Relaxed structures: P21/m MoTe2(001) on P42/mnm TaO2(110)

5 cells of MoTe2(001) on 6 of TaO2(110), with [1-10] along [1-11]; the film is strained by +4.8% and +3.3% in the plane and −5.1% along its normal. The learned potential PET-MAD placed the film on the substrate, for up to three pairs of terminations. DFT then relaxed up to 6 Å on each side of the interface, with the rest of the substrate held and the rest of the film rigid, and the same atoms of each slab alone.

The interface (20 Mo, 96 O, 48 Ta and 40 Te atoms), relaxed in r2SCAN+rVV10:
204
Lattice="2.8534 6.9976 0 -14.267 6.9976 0 0 0 40.32" pbc="T T F"
O -14.262 7.001 7.311
O -11.408 7.001 7.311
O -8.555 7.001 7.311
O -5.702 7.001 7.311
O -2.848 7.001 7.311
O 0.005 7.001 7.311
O -1.42 2.078 8.444
O -9.981 4.9 8.425
O -7.128 4.9 8.425
O -4.274 4.9 8.425
O -1.421 4.9 8.425
O 1.432 4.9 8.425
O -12.834 9.075 8.444
O -9.981 9.075 8.444
O -7.127 9.075 8.444
O -4.274 9.075 8.444
O -1.42 9.075 8.444
O -9.981 11.897 8.425
Ta -12.834 6.985 8.565
Ta -9.981 6.985 8.565
Ta -7.128 6.985 8.565
Ta -4.274 6.985 8.565
Ta -1.421 6.985 8.565
Ta 1.433 6.985 8.565
Ta -5.696 3.491 8.883
Ta -2.842 3.491 8.883
Ta 0.011 3.491 8.883
Ta -11.402 10.488 8.883
Ta -8.549 10.488 8.883
Ta -5.696 10.488 8.883
O -11.411 6.989 10.054
O -8.557 6.989 10.054
O -5.704 6.989 10.054
O -2.851 6.989 10.054
O 0.003 6.989 10.054
O -11.411 13.987 10.054
O -5.707 3.501 10.73
O -2.854 3.501 10.73
O -0.001 3.501 10.73
O -11.414 10.499 10.73
O -8.561 10.499 10.73
O -5.707 10.499 10.73
O -1.43 1.504 12.132
O -9.987 5.492 12.137
O -7.134 5.492 12.137
O -4.281 5.492 12.137
O -1.427 5.492 12.137
O 1.426 5.492 12.137
O -12.844 8.502 12.132
O -9.991 8.502 12.132
O -7.137 8.502 12.132
O -4.284 8.502 12.132
O -1.43 8.502 12.132
O -9.987 12.49 12.137
Ta -11.414 6.996 12.193
Ta -8.56 6.996 12.193
Ta -5.707 6.996 12.193
Ta -2.853 6.996 12.193
Ta 0 6.996 12.193
Ta 2.853 6.996 12.193
Ta -7.132 3.498 12.274
Ta -4.278 3.498 12.274
Ta -1.425 3.498 12.274
Ta -12.838 10.495 12.274
Ta -9.985 10.495 12.274
Ta -7.132 10.496 12.274
O -5.707 3.499 13.722
O -2.853 3.499 13.722
O 0 3.499 13.722
O -11.414 10.496 13.722
O -8.56 10.496 13.722
O -5.707 10.496 13.722
O 0 0 14.218
O -11.414 6.997 14.218
O -8.56 6.998 14.218
O -5.707 6.998 14.218
O -2.853 6.998 14.218
O 0 6.997 14.218
O -1.497 1.876 15.685
O -4.322 4.937 15.704
O 1.399 4.929 15.724
O -7.065 5.07 15.725
O -1.355 5.131 15.671
Ta -9.896 6.912 15.734
Ta -4.181 6.897 15.706
Ta 1.524 6.913 15.703
Ta -12.924 7.089 15.717
Ta -7.241 7.07 15.725
Ta -1.527 7.075 15.716
O -10.063 8.913 15.733
O -4.348 8.916 15.729
O -12.798 9.046 15.7
O -1.404 9.061 15.702
Ta -8.687 10.475 15.746
Ta -5.593 10.51 15.736
O -9.933 12.068 15.728
Ta -5.799 3.473 15.783
Ta -2.71 3.513 15.792
Ta -0.155 3.482 15.783
O -10.03 4.929 15.751
O -7.102 9.056 15.761
Ta -11.326 10.508 15.801
O 0.013 6.999 17.15
O -11.414 7.007 17.223
O -5.705 6.952 17.176
O -8.563 7.012 17.334
O -2.876 7.031 17.294
O -11.401 13.961 17.286
O 0.297 3.395 17.723
O -3.181 3.507 17.74
O -5.758 3.493 17.789
O -11.353 10.495 17.821
O -8.596 10.465 17.777
O -5.711 10.537 17.752
Ta -1.436 3.596 18.719
O -1.456 1.592 18.943
O -1.455 5.561 19
Ta -5.588 6.989 19.047
Ta 0.093 6.984 19.038
Ta -11.314 6.989 19.126
O -10.004 5.41 19.243
O 1.421 5.43 19.211
Ta -3.004 6.967 19.22
Ta 2.683 7.008 19.186
O -4.304 8.562 19.161
Ta -7.145 10.338 19.184
Ta -7.104 3.629 19.257
Ta -8.725 6.986 19.261
O -7.125 8.361 19.331
O -10.018 8.56 19.336
Ta -10.026 10.629 19.328
Ta -4.224 3.343 19.408
Ta 1.354 3.376 19.387
O -4.327 5.42 19.366
O -7.138 5.613 19.395
O -1.434 8.343 19.401
O -10.023 12.61 19.376
O -12.863 8.369 19.461
O -2.683 3.463 20.342
O -0.184 3.63 20.308
O -5.724 10.442 20.414
O -5.75 3.423 20.54
O -8.525 10.48 20.465
O -11.425 10.54 20.568
Te -4.268 7.878 22.525
Te -2.032 5.308 22.595
Te -11.648 6.616 22.568
Te 0.147 2.288 22.821
Te -6.768 10.694 22.941
Te -8.061 7.199 23.062
Te -3.426 1.735 23.165
Te 1.701 5.953 23.158
Te -5.792 4.483 23.391
Te -10.388 10.119 23.485
Mo -1.548 3.533 24.534
Mo -3.695 6.168 24.548
Mo -5.831 8.723 24.541
Mo -13.256 7.432 24.583
Mo -8.408 11.92 24.639
Mo 1.38 3.703 24.705
Mo -0.709 6.347 24.694
Mo -10.317 7.592 24.719
Mo -2.922 8.951 24.661
Mo -8.261 4.964 24.779
Te -1.481 1.024 25.934
Te -8.275 9.35 25.913
Te -3.862 3.724 25.999
Te -6.127 6.494 26.001
Te -10.763 12.181 26.052
Te -12.021 8.773 26.504
Te -4.619 10.018 26.53
Te -0.192 4.536 26.647
Te -2.346 7.254 26.626
Te -9.83 5.887 26.716
Te -2.299 2.685 29.238
Te -4.582 5.484 29.238
Te -6.864 8.283 29.238
Te -9.147 11.082 29.238
Te -11.43 13.881 29.238
Te -8.328 4.755 29.865
Te -0.909 6.154 29.865
Te -10.61 7.554 29.865
Te -3.191 8.953 29.865
Te -12.893 10.353 29.865
Mo -0.619 1.722 31.128
Mo -2.902 4.521 31.128
Mo -5.184 7.32 31.128
Mo -7.467 10.119 31.128
Mo -9.75 12.918 31.128
Mo -5.929 4.377 31.29
Mo 1.49 5.776 31.29
Mo -8.212 7.176 31.29
Mo -0.793 8.575 31.29
Mo -10.494 9.975 31.29
Te -0.507 4.141 32.612
Te -10.209 5.54 32.612
Te -2.79 6.94 32.612
Te -12.492 8.339 32.612
Te -5.073 9.739 32.612
Te -4.239 3.427 33.185
Te -6.522 6.226 33.185
Te 0.897 7.626 33.185
Te -8.805 9.025 33.185
Te -11.088 11.824 33.185

The strained slab of P21/m MoTe2(001) alone (20 Mo and 40 Te atoms), relaxed in r2SCAN+rVV10:
60
Lattice="2.8534 6.9976 0 -14.267 6.9976 0 0 0 24" pbc="T T F"
Te 0.813 2.848 6.732
Te -1.471 5.639 6.741
Te -11.17 7.051 6.734
Te -3.749 8.443 6.739
Te -6.034 11.248 6.737
Te -2.872 2.162 7.323
Te -5.151 4.963 7.329
Te 2.262 6.366 7.32
Te -7.434 7.767 7.323
Te -9.72 10.567 7.321
Mo -0.843 3.814 8.642
Mo -10.554 5.229 8.637
Mo -3.128 6.617 8.643
Mo -12.835 8.027 8.639
Mo -5.415 9.423 8.639
Mo -7.555 5.335 8.822
Mo -0.14 6.735 8.823
Mo -9.846 8.146 8.819
Mo -2.413 9.525 8.825
Mo -12.13 10.945 8.819
Te -0.969 1.386 10.073
Te -3.252 4.183 10.073
Te -5.538 6.982 10.072
Te -7.82 9.785 10.065
Te -10.102 12.587 10.07
Te -6.937 3.507 10.717
Te 0.479 4.913 10.722
Te -9.225 6.312 10.716
Te -1.803 7.705 10.724
Te -11.505 9.117 10.716
Te -2.249 2.671 13.342
Te -4.532 5.47 13.342
Te -6.815 8.269 13.342
Te -9.098 11.068 13.342
Te -11.38 13.867 13.342
Te -8.278 4.741 13.969
Te -0.859 6.141 13.969
Te -10.561 7.54 13.969
Te -3.142 8.94 13.969
Te -12.844 10.339 13.969
Mo -0.57 1.709 15.231
Mo -2.852 4.508 15.231
Mo -5.135 7.307 15.231
Mo -7.418 10.106 15.231
Mo -9.7 12.905 15.231
Mo -5.88 4.363 15.394
Mo 1.539 5.763 15.394
Mo -8.162 7.162 15.394
Mo -0.743 8.562 15.394
Mo -10.445 9.961 15.394
Te -0.458 4.127 16.716
Te -10.16 5.527 16.716
Te -2.741 6.926 16.716
Te -12.442 8.326 16.716
Te -5.024 9.726 16.716
Te -4.19 3.414 17.288
Te -6.473 6.213 17.288
Te 0.946 7.612 17.288
Te -8.755 9.012 17.288
Te -11.038 11.811 17.288

The interface (20 Mo, 96 O, 48 Ta and 40 Te atoms), relaxed in r2SCAN+rVV10:
204
Lattice="2.8534 6.9976 0 -14.267 6.9976 0 0 0 40.32" pbc="T T F"
O -14.262 7.001 7.305
O -11.408 7.001 7.305
O -8.555 7.001 7.305
O -5.702 7.001 7.305
O -2.848 7.001 7.305
O 0.005 7.001 7.305
O -1.42 2.078 8.438
O -9.981 4.9 8.419
O -7.128 4.9 8.419
O -4.274 4.9 8.419
O -1.421 4.9 8.419
O 1.432 4.9 8.419
O -12.834 9.075 8.438
O -9.981 9.075 8.438
O -7.127 9.075 8.438
O -4.274 9.075 8.438
O -1.42 9.075 8.438
O -9.981 11.897 8.419
Ta -12.834 6.985 8.558
Ta -9.981 6.985 8.558
Ta -7.128 6.985 8.558
Ta -4.274 6.985 8.558
Ta -1.421 6.985 8.558
Ta 1.433 6.985 8.558
Ta -5.696 3.491 8.877
Ta -2.842 3.491 8.877
Ta 0.011 3.491 8.877
Ta -11.402 10.488 8.877
Ta -8.549 10.488 8.877
Ta -5.696 10.488 8.877
O -11.411 6.989 10.047
O -8.557 6.989 10.047
O -5.704 6.989 10.047
O -2.851 6.989 10.047
O 0.003 6.989 10.047
O -11.411 13.987 10.047
O -5.707 3.501 10.724
O -2.854 3.501 10.724
O -0.001 3.501 10.724
O -11.414 10.499 10.724
O -8.561 10.499 10.724
O -5.707 10.499 10.724
O -1.43 1.504 12.126
O -9.987 5.492 12.13
O -7.134 5.492 12.13
O -4.281 5.492 12.13
O -1.427 5.492 12.13
O 1.426 5.492 12.13
O -12.844 8.502 12.126
O -9.991 8.502 12.126
O -7.137 8.502 12.126
O -4.284 8.502 12.126
O -1.43 8.502 12.126
O -9.987 12.49 12.13
Ta -11.414 6.996 12.187
Ta -8.56 6.996 12.187
Ta -5.707 6.996 12.187
Ta -2.853 6.996 12.187
Ta 0 6.996 12.187
Ta 2.853 6.996 12.187
Ta -7.132 3.498 12.267
Ta -4.278 3.498 12.267
Ta -1.425 3.498 12.267
Ta -12.838 10.495 12.267
Ta -9.985 10.495 12.267
Ta -7.132 10.496 12.267
O -5.707 3.499 13.715
O -2.853 3.499 13.715
O 0 3.499 13.715
O -11.414 10.496 13.715
O -8.56 10.496 13.715
O -5.707 10.496 13.715
O 0 0 14.212
O -11.414 6.997 14.212
O -8.56 6.998 14.212
O -5.707 6.998 14.212
O -2.853 6.998 14.212
O 0 6.997 14.212
O -1.487 1.924 15.72
Ta -5.82 3.491 15.74
Ta -2.731 3.517 15.742
O -10.003 4.937 15.69
O 1.38 4.947 15.684
O -7.064 5.086 15.722
O -1.358 5.079 15.727
Ta -9.888 6.923 15.71
Ta -4.179 6.927 15.713
Ta 1.514 6.902 15.708
Ta -12.937 7.085 15.698
Ta -7.234 7.099 15.703
Ta -1.517 7.082 15.72
O -10.053 8.867 15.667
O -4.345 8.927 15.74
O -12.805 9.068 15.716
O -7.085 9.061 15.719
O -9.907 12.121 15.669
Ta -0.091 3.483 15.78
O -4.31 4.942 15.756
O -1.392 9.066 15.751
Ta -11.248 10.517 15.761
Ta -8.691 10.488 15.796
Ta -5.61 10.528 15.791
O -11.429 6.982 17.147
O -5.711 7.025 17.177
O 0.002 6.989 17.206
O -0.013 0.028 17.28
O -8.545 6.954 17.293
O -2.846 6.977 17.314
O -11.704 10.622 17.688
O -5.707 3.492 17.769
O -2.83 3.528 17.776
O -0.065 3.491 17.797
O -8.22 10.528 17.756
O -5.646 10.539 17.808
Ta -9.981 10.409 18.698
Ta -11.514 7.023 19.038
Ta -5.83 7.015 19.046
O -9.971 8.448 18.966
O -9.959 12.411 18.956
Ta -0.096 7.005 19.104
Ta -4.271 3.668 19.2
Ta -14.101 6.994 19.179
Ta -2.682 7.008 19.23
Ta -8.426 7.054 19.218
O -12.847 8.574 19.166
O -1.397 8.588 19.238
Ta -1.392 3.371 19.312
Ta 1.481 3.63 19.331
O -1.387 5.431 19.291
O -7.129 5.461 19.253
O -4.288 5.643 19.33
Ta -4.317 10.368 19.279
O -1.398 1.386 19.383
O 1.457 5.626 19.436
O -4.263 8.381 19.389
O -7.086 8.588 19.351
Ta -7.207 10.669 19.449
O -9.993 5.675 19.459
O -11.257 10.352 20.257
O -8.758 10.495 20.35
O -5.687 3.542 20.433
O -2.873 3.546 20.468
O 0.015 3.475 20.542
O -5.669 10.528 20.562
Te -9.013 8.107 22.51
Te 0.574 6.884 22.603
Te -4.448 2.468 22.775
Te -6.649 5.402 22.766
Te -11.129 11.214 22.862
Te -12.74 7.561 23.057
Te -3.042 6.094 23.159
Te -5.315 8.768 23.259
Te -7.473 11.646 23.343
Te -0.714 3.343 23.476
Mo -9.483 9.882 24.521
Mo -4.987 4.301 24.617
Mo 2.208 6.084 24.575
Mo -10.409 7.166 24.645
Mo -7.469 7.265 24.558
Mo -2.759 1.619 24.652
Mo -7.894 4.058 24.724
Mo -0.753 5.869 24.739
Mo -12.432 9.818 24.699
Mo -2.942 8.45 24.815
Te -9.586 12.427 25.881
Te -0.283 1.31 26.007
Te -5.007 6.78 26.005
Te -7.179 9.578 26.014
Te -2.635 4.077 26.074
Te 1.017 4.737 26.517
Te -8.768 5.997 26.486
Te -10.866 8.904 26.632
Te -6.341 3.286 26.722
Te -1.27 7.552 26.723
Te -1.872 2.331 29.246
Te -4.155 5.13 29.246
Te -6.438 7.929 29.246
Te -8.72 10.728 29.246
Te -11.003 13.527 29.246
Te -7.837 4.454 29.867
Te -0.419 5.853 29.867
Te -10.12 7.253 29.867
Te -2.701 8.652 29.867
Te -12.403 10.052 29.867
Mo -3.554 3.286 31.131
Mo -5.837 6.085 31.131
Mo 1.582 7.484 31.131
Mo -8.119 8.884 31.131
Mo -10.402 11.683 31.131
Mo -0.528 3.432 31.3
Mo -2.811 6.231 31.3
Mo -12.512 7.631 31.3
Mo -5.093 9.03 31.3
Mo -7.376 11.829 31.3
Te -5.951 3.664 32.609
Te 1.468 5.064 32.609
Te -8.234 6.463 32.609
Te -0.815 7.863 32.609
Te -10.516 9.262 32.609
Te 0.06 1.584 33.197
Te -2.223 4.383 33.197
Te -4.505 7.182 33.197
Te -6.788 9.981 33.197
Te -9.071 12.78 33.197

The strained slab of P21/m MoTe2(001) alone (20 Mo and 40 Te atoms), relaxed in r2SCAN+rVV10:
60
Lattice="2.8534 6.9976 0 -14.267 6.9976 0 0 0 24" pbc="T T F"
Te -4.535 2.507 6.733
Te -6.819 5.292 6.726
Te 0.598 6.706 6.735
Te -9.103 8.088 6.732
Te -11.386 10.891 6.732
Te -0.864 3.179 7.322
Te -3.143 5.976 7.311
Te -12.848 7.367 7.315
Te -5.425 8.763 7.31
Te -7.71 11.566 7.317
Mo -2.888 1.53 8.641
Mo -5.169 4.325 8.639
Mo 2.253 5.717 8.636
Mo -7.442 7.104 8.636
Mo -9.73 9.91 8.636
Mo -8.149 4.183 8.803
Mo -0.751 5.621 8.809
Mo -10.438 6.993 8.808
Mo -3.012 8.39 8.806
Mo -12.723 9.796 8.807
Te -0.472 1.159 10.076
Te -2.757 3.96 10.077
Te -5.039 6.751 10.075
Te -7.321 9.545 10.072
Te -9.604 12.349 10.07
Te -6.504 3.211 10.705
Te 0.908 4.623 10.7
Te -8.791 6.004 10.7
Te -1.369 7.425 10.715
Te -11.07 8.816 10.707
Te -1.93 2.274 13.345
Te -4.213 5.073 13.345
Te -6.495 7.872 13.345
Te -8.778 10.671 13.345
Te -11.061 13.47 13.345
Te -7.895 4.397 13.966
Te -0.476 5.797 13.966
Te -10.178 7.196 13.966
Te -2.759 8.596 13.966
Te -12.461 9.995 13.966
Mo -3.612 3.229 15.23
Mo -5.894 6.028 15.23
Mo 1.524 7.428 15.23
Mo -8.177 8.828 15.23
Mo -10.46 11.627 15.23
Mo -0.586 3.376 15.399
Mo -2.869 6.175 15.399
Mo -12.57 7.574 15.399
Mo -5.151 8.974 15.399
Mo -7.434 11.773 15.399
Te -6.009 3.608 16.708
Te 1.41 5.007 16.708
Te -8.291 6.407 16.708
Te -0.873 7.806 16.708
Te -10.574 9.206 16.708
Te 0.002 1.528 17.296
Te -2.28 4.327 17.296
Te -4.563 7.126 17.296
Te -6.846 9.925 17.296
Te -9.129 12.724 17.296
